Relaxed structures from a DFT study of cyclo[CH(SiI2)CHCHCHCH] adsorbed on Ni/Si-terminated NiSi(010) (axes b < a < c)

They can include metastable forms and reference structures, such as a clean host or a free molecule. Learned potentials proposed many of the starting structures, and made any amorphous part.

A slab (C5H5I2Ni40Si41), relaxed in rev-vdW-DF2 with the first 32 atoms held:
93
Lattice="11.2008 0 0 -5.6004 10.3126 0 0 0 22.5" pbc="T T F"
Ni 1.742 0.04 6
Ni 7.342 0.04 6
Si -0.473 0.931 6
Si 5.128 0.931 6
Ni 1.058 2.618 6
Ni 6.659 2.618 6
Si 3.273 3.509 6
Si 8.873 3.509 6
Ni 1.742 5.196 6
Ni 7.343 5.196 6
Si -0.473 6.087 6
Si 5.128 6.087 6
Ni 1.058 7.774 6
Ni 6.659 7.774 6
Si -2.328 8.666 6
Si 3.273 8.666 6
Si 2.328 1.647 7.682
Si 7.928 1.647 7.682
Ni -1.058 2.538 7.682
Ni 4.542 2.538 7.682
Si 0.473 4.225 7.682
Si 6.073 4.225 7.682
Ni -1.742 5.117 7.682
Ni 3.858 5.117 7.682
Si -3.273 6.803 7.682
Si 2.328 6.803 7.682
Ni -1.058 7.695 7.682
Ni 4.542 7.695 7.682
Si 0.473 9.382 7.682
Si 6.073 9.382 7.682
Ni -1.742 10.273 7.682
Ni 3.858 10.273 7.682
Si -0.455 0.925 9.348
Ni 6.649 2.621 9.339
Si 3.22 3.5 9.304
Si 8.852 3.519 9.334
Si -0.472 6.11 9.341
Si 5.168 6.135 9.314
Ni 1.05 7.795 9.337
Ni 1.758 0.033 9.38
Ni 7.343 0.039 9.381
Si 5.139 0.898 9.36
Ni 1.042 2.624 9.362
Ni 1.709 5.218 9.38
Ni 7.353 5.225 9.371
Ni 6.682 7.805 9.359
Si -2.304 8.663 9.372
Si 3.279 8.677 9.36
Ni 3.832 5.135 10.851
Si 2.356 1.626 11.034
Si 7.926 1.655 11.024
Ni 4.517 2.535 10.952
Ni -1.089 2.557 11.018
Si 0.428 4.224 11.04
Si 6.014 4.225 10.975
Ni -1.746 5.123 11.01
Si 2.313 6.875 11.041
Ni 3.891 10.301 11.029
Si -3.26 6.846 11.079
Ni -1.064 7.653 11.096
Ni 4.552 7.702 11.062
Si 0.48 9.304 11.089
Si 6.096 9.338 11.083
Ni -1.709 10.25 11.08
Ni 6.619 2.678 12.541
Ni 1.806 5.226 12.451
Ni 1.743 0.08 12.583
Ni 7.326 0.11 12.551
Si -0.383 0.977 12.633
Si 5.177 0.973 12.646
Ni 1.106 2.674 12.554
Si 3.277 3.517 12.637
Si 8.736 3.508 12.622
Ni 7.275 5.233 12.594
Si 5.082 5.974 12.574
Si 3.199 8.712 12.623
Si -0.363 6.027 12.685
Ni 6.708 7.734 12.768
Ni 1.111 7.814 12.79
Si -2.284 8.717 12.756
Si 7.616 6.386 14.505
C -1.512 8.438 14.537
C -0.677 6.168 14.581
C -0.001 8.443 14.624
C 0.488 7.143 14.734
H 0.551 9.335 14.917
C -1.875 7.016 15.05
H -0.559 5.211 15.107
H 1.457 6.859 15.149
H -1.957 9.224 15.167
I 6.101 8.499 15.276
H -1.874 7.027 16.158
I 6.875 4.737 16.253

A slab (C5H5I2Ni40Si41), relaxed in rev-vdW-DF2 with the first 32 atoms held:
93
Lattice="11.2008 0 0 -5.6004 10.3126 0 0 0 22.5" pbc="T T F"
Ni 1.742 0.04 6
Ni 7.342 0.04 6
Si -0.473 0.931 6
Si 5.128 0.931 6
Ni 1.058 2.618 6
Ni 6.659 2.618 6
Si 3.273 3.509 6
Si 8.873 3.509 6
Ni 1.742 5.196 6
Ni 7.343 5.196 6
Si -0.473 6.087 6
Si 5.128 6.087 6
Ni 1.058 7.774 6
Ni 6.659 7.774 6
Si -2.328 8.666 6
Si 3.273 8.666 6
Si 2.328 1.647 7.682
Si 7.928 1.647 7.682
Ni -1.058 2.538 7.682
Ni 4.542 2.538 7.682
Si 0.473 4.225 7.682
Si 6.073 4.225 7.682
Ni -1.742 5.117 7.682
Ni 3.858 5.117 7.682
Si -3.273 6.803 7.682
Si 2.328 6.803 7.682
Ni -1.058 7.695 7.682
Ni 4.542 7.695 7.682
Si 0.473 9.382 7.682
Si 6.073 9.382 7.682
Ni -1.742 10.273 7.682
Ni 3.858 10.273 7.682
Ni 1.784 0.045 9.341
Si -0.397 0.94 9.284
Ni 6.622 2.616 9.34
Si 8.836 3.528 9.312
Si -0.458 6.102 9.333
Si 5.158 6.098 9.328
Ni 1.038 7.795 9.345
Si 3.213 8.657 9.303
Ni 7.303 0.043 9.387
Si 5.102 0.903 9.376
Ni 1.083 2.633 9.366
Si 3.268 3.496 9.368
Ni 1.743 5.219 9.402
Ni 7.341 5.219 9.365
Ni 6.689 7.803 9.386
Si -2.307 8.67 9.361
Ni 3.878 10.293 10.849
Ni -1.071 2.536 10.918
Ni 4.54 7.73 10.919
Si 7.963 1.672 10.969
Si 0.42 4.22 11.015
Si 6.008 4.195 10.999
Ni -1.727 5.128 10.99
Ni 3.851 5.153 10.986
Ni -1.061 7.687 11.046
Si -5.125 9.448 11.031
Si 2.311 1.532 11.098
Ni 4.502 2.492 11.079
Si -3.231 6.825 11.065
Si 2.344 6.913 11.076
Ni -1.707 10.21 11.122
Si 0.519 9.283 11.153
Ni 1.729 5.26 12.446
Ni 7.471 0.112 12.513
Ni 0.986 2.632 12.529
Ni 6.729 2.678 12.522
Ni 7.33 5.188 12.48
Ni 6.587 7.821 12.49
Si 5.3 0.945 12.63
Si 10.641 0.902 12.625
Si 3.123 3.526 12.566
Si 8.849 3.489 12.619
Si -0.393 6.136 12.629
Si 5.214 6.061 12.59
Si 3.398 8.737 12.642
Ni 1.624 0.046 12.758
Si -2.434 8.577 12.776
Ni 1.262 7.865 12.894
C -0.876 6.607 14.418
C -1.69 7.941 14.486
C 0.552 7.013 14.74
Si 4.646 0.457 14.791
H 1.314 6.278 15.011
C 0.653 8.379 14.966
H -1.277 5.805 15.058
H -2.597 7.795 15.094
C -0.732 8.941 15.205
I 2.153 0.794 15.267
H 1.535 8.855 15.398
H -0.907 8.876 16.301
I 5.958 1.794 16.423

A slab (C5H5I2Ni40Si41), relaxed in rev-vdW-DF2 with the first 32 atoms held:
93
Lattice="11.2008 0 0 -5.6004 10.3126 0 0 0 22.5" pbc="T T F"
Ni 1.742 0.04 6
Ni 7.342 0.04 6
Si -0.473 0.931 6
Si 5.128 0.931 6
Ni 1.058 2.618 6
Ni 6.659 2.618 6
Si 3.273 3.509 6
Si 8.873 3.509 6
Ni 1.742 5.196 6
Ni 7.343 5.196 6
Si -0.473 6.087 6
Si 5.128 6.087 6
Ni 1.058 7.774 6
Ni 6.659 7.774 6
Si -2.328 8.666 6
Si 3.273 8.666 6
Si 2.328 1.647 7.682
Si 7.928 1.647 7.682
Ni -1.058 2.538 7.682
Ni 4.542 2.538 7.682
Si 0.473 4.225 7.682
Si 6.073 4.225 7.682
Ni -1.742 5.117 7.682
Ni 3.858 5.117 7.682
Si -3.273 6.803 7.682
Si 2.328 6.803 7.682
Ni -1.058 7.695 7.682
Ni 4.542 7.695 7.682
Si 0.473 9.382 7.682
Si 6.073 9.382 7.682
Ni -1.742 10.273 7.682
Ni 3.858 10.273 7.682
Si 5.157 0.95 9.318
Si 3.26 3.498 9.332
Si 8.823 3.508 9.321
Si -0.422 6.106 9.29
Ni 1.087 7.799 9.33
Ni 6.624 7.794 9.332
Si -2.367 8.692 9.307
Ni 1.723 0.051 9.385
Ni 7.372 0.061 9.377
Si -0.473 0.892 9.369
Ni 1.057 2.604 9.386
Ni 6.649 2.633 9.356
Ni 1.761 5.198 9.354
Ni 7.311 5.215 9.438
Si 5.11 6.097 9.361
Si 3.319 8.666 9.394
Ni -1.727 5.161 10.907
Ni -1.063 7.728 10.921
Ni -1.089 2.526 10.954
Ni 4.495 2.528 11.032
Si 0.4 4.234 10.959
Ni 3.851 5.085 11.026
Si 2.351 6.805 11.024
Si -3.244 6.924 10.984
Si 0.494 9.359 10.989
Ni -1.713 10.296 10.963
Si 2.335 1.634 11.085
Si 7.908 1.697 11.132
Si 6.032 4.141 11.076
Si 6.098 9.274 11.119
Ni 3.881 10.258 11.091
Ni 4.552 7.632 11.169
Ni 7.459 5.252 12.396
Si 5.324 0.943 12.484
Ni 1.003 2.703 12.51
Ni 1.643 5.25 12.481
Ni 1.02 7.803 12.544
Ni 1.781 0.03 12.591
Ni 7.352 0.041 12.555
Si -0.36 0.935 12.622
Si 8.893 3.526 12.631
Si -0.446 6.092 12.572
Si 3.145 3.561 12.691
Si 5.195 5.939 12.69
Si 3.156 8.609 12.714
Si -2.224 8.703 12.653
Ni 6.836 7.687 12.845
Ni 6.677 2.761 12.9
C 4.104 3.752 14.367
C 4.763 5.166 14.441
Si 7.395 6.129 14.477
C 5.24 2.804 14.627
H 5.053 1.764 14.905
C 6.393 3.476 15.005
H 4.105 5.885 14.952
H 3.344 3.635 15.164
C 6.092 4.946 15.216
I 6.156 8.456 15.29
H 7.246 2.994 15.488
I -1.747 6.103 15.908
H 5.972 5.123 16.302

A slab (C5H5I2Ni40Si41), relaxed in rev-vdW-DF2 with the first 32 atoms held:
93
Lattice="11.2008 0 0 -5.6004 10.3126 0 0 0 22.5" pbc="T T F"
Ni 1.742 0.04 6
Ni 7.342 0.04 6
Si -0.473 0.931 6
Si 5.128 0.931 6
Ni 1.058 2.618 6
Ni 6.659 2.618 6
Si 3.273 3.509 6
Si 8.873 3.509 6
Ni 1.742 5.196 6
Ni 7.343 5.196 6
Si -0.473 6.087 6
Si 5.128 6.087 6
Ni 1.058 7.774 6
Ni 6.659 7.774 6
Si -2.328 8.666 6
Si 3.273 8.666 6
Si 2.328 1.647 7.682
Si 7.928 1.647 7.682
Ni -1.058 2.538 7.682
Ni 4.542 2.538 7.682
Si 0.473 4.225 7.682
Si 6.073 4.225 7.682
Ni -1.742 5.117 7.682
Ni 3.858 5.117 7.682
Si -3.273 6.803 7.682
Si 2.328 6.803 7.682
Ni -1.058 7.695 7.682
Ni 4.542 7.695 7.682
Si 0.473 9.382 7.682
Si 6.073 9.382 7.682
Ni -1.742 10.273 7.682
Ni 3.858 10.273 7.682
Ni 7.359 0.044 9.345
Si 5.181 0.916 9.313
Si 3.237 3.548 9.3
Ni 1.745 5.22 9.341
Ni 7.361 5.194 9.319
Si -0.426 6.109 9.319
Si -2.345 8.681 9.34
Si 3.272 8.661 9.348
Ni 1.72 0.048 9.392
Si -0.488 0.946 9.358
Ni 1.032 2.636 9.367
Ni 6.685 2.625 9.359
Si 8.88 3.46 9.374
Si 5.122 6.095 9.355
Ni 1.086 7.805 9.446
Ni 6.645 7.789 9.363
Ni 4.548 2.561 10.865
Ni -1.722 5.116 10.916
Si 2.362 1.675 10.977
Si 6.08 4.252 10.985
Si -3.229 6.794 10.978
Ni -1.05 7.727 11.004
Ni 4.502 7.681 11.047
Ni -1.715 10.309 10.978
Ni 3.838 10.258 11.026
Si 7.889 1.581 11.11
Ni -1.096 2.49 11.141
Si 0.481 4.205 11.073
Ni 3.884 5.081 11.054
Si 2.351 6.715 11.098
Si 5.998 9.385 11.057
Si 0.47 9.494 11.097
Ni 1.767 0.095 12.478
Ni 6.618 2.729 12.536
Ni 7.368 5.264 12.548
Ni 0.997 7.793 12.543
Ni 6.69 7.793 12.504
Ni 1.084 2.588 12.555
Si 3.252 3.376 12.644
Si 8.813 3.587 12.622
Si -0.444 6.028 12.595
Si 5.245 6.065 12.633
Si -2.426 8.667 12.576
Si 3.126 8.718 12.627
Si 5.029 1.089 12.677
Ni 1.724 5.151 12.724
Si -0.412 0.829 12.772
Ni 7.167 0.153 12.863
C 9.829 0.228 14.367
C 3.799 9.036 14.421
C 8.492 0.902 14.53
H 8.386 1.988 14.557
Si 1.262 7.726 14.729
H 4.6 8.351 14.731
C 7.538 0.045 15.041
H 10.477 0.487 15.231
C 2.545 9.005 15.333
H 6.595 0.374 15.48
I 2.204 5.446 15.467
I -0.818 8.092 16.109
H 2.781 8.899 16.41

A slab (C5H5I2Ni40Si41), relaxed in rev-vdW-DF2 with the first 32 atoms held:
93
Lattice="11.2008 0 0 -5.6004 10.3126 0 0 0 22.5" pbc="T T F"
Ni 1.742 0.04 6
Ni 7.342 0.04 6
Si -0.473 0.931 6
Si 5.128 0.931 6
Ni 1.058 2.618 6
Ni 6.659 2.618 6
Si 3.273 3.509 6
Si 8.873 3.509 6
Ni 1.742 5.196 6
Ni 7.343 5.196 6
Si -0.473 6.087 6
Si 5.128 6.087 6
Ni 1.058 7.774 6
Ni 6.659 7.774 6
Si -2.328 8.666 6
Si 3.273 8.666 6
Si 2.328 1.647 7.682
Si 7.928 1.647 7.682
Ni -1.058 2.538 7.682
Ni 4.542 2.538 7.682
Si 0.473 4.225 7.682
Si 6.073 4.225 7.682
Ni -1.742 5.117 7.682
Ni 3.858 5.117 7.682
Si -3.273 6.803 7.682
Si 2.328 6.803 7.682
Ni -1.058 7.695 7.682
Ni 4.542 7.695 7.682
Si 0.473 9.382 7.682
Si 6.073 9.382 7.682
Ni -1.742 10.273 7.682
Ni 3.858 10.273 7.682
Ni 1.777 0.042 9.35
Si -0.442 0.953 9.317
Si 8.861 3.527 9.343
Ni 7.36 5.211 9.348
Si 5.188 6.058 9.309
Ni 1.026 7.791 9.346
Si 3.201 8.683 9.28
Ni 7.323 0.057 9.351
Si 5.12 0.927 9.369
Ni 1.066 2.642 9.36
Ni 6.646 2.631 9.399
Si 3.264 3.503 9.36
Ni 1.722 5.218 9.39
Si -0.484 6.102 9.353
Ni 6.701 7.777 9.377
Si -2.305 8.646 9.373
Ni 4.546 7.702 10.811
Ni 3.881 10.271 10.946
Si 2.364 1.625 11.032
Si 7.946 1.599 11.023
Ni -1.071 2.549 10.989
Ni -1.727 5.125 11.04
Ni 3.855 5.147 10.956
Si 6.038 9.401 10.959
Ni 4.517 2.53 11.078
Si 0.455 4.234 11.069
Si 6.039 4.269 11.06
Si -3.269 6.767 11.124
Si 2.32 6.883 11.054
Ni -1.08 7.683 11.117
Si 0.499 9.327 11.076
Ni -1.714 10.228 11.068
Ni 1.668 0.068 12.505
Ni 1.057 2.631 12.542
Ni 6.632 2.607 12.492
Si 8.702 3.494 12.547
Ni 1.803 5.266 12.53
Ni 6.598 7.864 12.512
Ni 7.461 0.003 12.588
Si -0.443 0.914 12.639
Si 5.049 6.179 12.613
Si 3.423 8.588 12.609
Si 5.214 0.851 12.678
Si 3.183 3.503 12.659
Ni 7.2 5.243 12.726
Si -0.319 6.114 12.656
Ni 1.195 7.881 12.838
Si -2.396 8.712 12.778
C 0.823 9.505 14.394
C -0.534 10.191 14.356
C -1.558 9.031 14.528
H 1.72 10.092 14.683
Si -1.129 6.137 14.837
C 0.685 8.174 14.864
H -2.414 9.354 15.143
H 4.993 0.607 15.186
C -0.749 7.935 15.284
I 7.625 5.69 15.363
H 1.499 7.646 15.369
I 0.198 4.636 16.311
H -0.844 8.078 16.378

A slab (C5H5I2Ni40Si41), relaxed in rev-vdW-DF2 with the first 32 atoms held:
93
Lattice="11.2008 0 0 -5.6004 10.3126 0 0 0 22.5" pbc="T T F"
Ni 1.742 0.04 6
Ni 7.342 0.04 6
Si -0.473 0.931 6
Si 5.128 0.931 6
Ni 1.058 2.618 6
Ni 6.659 2.618 6
Si 3.273 3.509 6
Si 8.873 3.509 6
Ni 1.742 5.196 6
Ni 7.343 5.196 6
Si -0.473 6.087 6
Si 5.128 6.087 6
Ni 1.058 7.774 6
Ni 6.659 7.774 6
Si -2.328 8.666 6
Si 3.273 8.666 6
Si 2.328 1.647 7.682
Si 7.928 1.647 7.682
Ni -1.058 2.538 7.682
Ni 4.542 2.538 7.682
Si 0.473 4.225 7.682
Si 6.073 4.225 7.682
Ni -1.742 5.117 7.682
Ni 3.858 5.117 7.682
Si -3.273 6.803 7.682
Si 2.328 6.803 7.682
Ni -1.058 7.695 7.682
Ni 4.542 7.695 7.682
Si 0.473 9.382 7.682
Si 6.073 9.382 7.682
Ni -1.742 10.273 7.682
Ni 3.858 10.273 7.682
Ni 1.04 2.616 9.34
Si 3.237 3.524 9.318
Si 8.823 3.492 9.312
Si -0.432 6.135 9.312
Si 5.131 6.112 9.336
Ni 6.654 7.796 9.332
Ni 1.736 0.039 9.387
Ni 7.363 0.037 9.36
Si -0.477 0.895 9.373
Si 5.147 0.92 9.351
Ni 6.648 2.615 9.385
Ni 1.746 5.229 9.375
Ni 7.318 5.218 9.371
Ni 1.085 7.807 9.36
Si -2.317 8.685 9.36
Si 3.301 8.668 9.373
Ni -1.765 5.133 10.853
Si 2.326 1.658 11.02
Ni -1.098 2.522 10.974
Ni 4.504 2.582 10.989
Si 0.398 4.218 10.976
Si 6.033 4.241 11.02
Ni 3.854 5.125 11.002
Si -3.273 6.878 11.029
Ni -1.702 10.3 11.046
Si 7.926 1.585 11.084
Si 2.339 6.856 11.084
Ni -1.028 7.706 11.052
Ni 4.539 7.652 11.092
Si 6.076 9.302 11.088
Si 0.517 9.352 11.076
Ni 3.871 10.244 11.108
Ni 7.413 5.233 12.44
Ni 1.738 0.101 12.536
Ni 1.021 2.673 12.542
Si 5.202 1.026 12.591
Ni 6.686 2.703 12.554
Si 3.132 3.509 12.629
Si 8.867 3.523 12.639
Ni 1.676 5.218 12.574
Si -0.535 5.977 12.597
Si -2.394 8.697 12.618
Ni 7.302 0.046 12.705
Si -0.404 0.957 12.653
Si 5.249 6.02 12.668
Ni 1.098 7.704 12.823
Ni 6.718 7.806 12.784
Si 3.339 8.711 12.77
Si 2.061 6.335 14.438
C 4.123 8.404 14.54
C 4.953 6.133 14.566
C 5.635 8.406 14.617
C 6.121 7.103 14.723
I 0.635 9.206 14.933
H -5.014 9.293 14.925
C 3.753 6.979 15.04
H 5.071 5.17 15.082
H 7.087 6.813 15.139
H 3.689 9.185 15.183
H 3.741 6.979 16.146
I 0.889 5.4 16.429
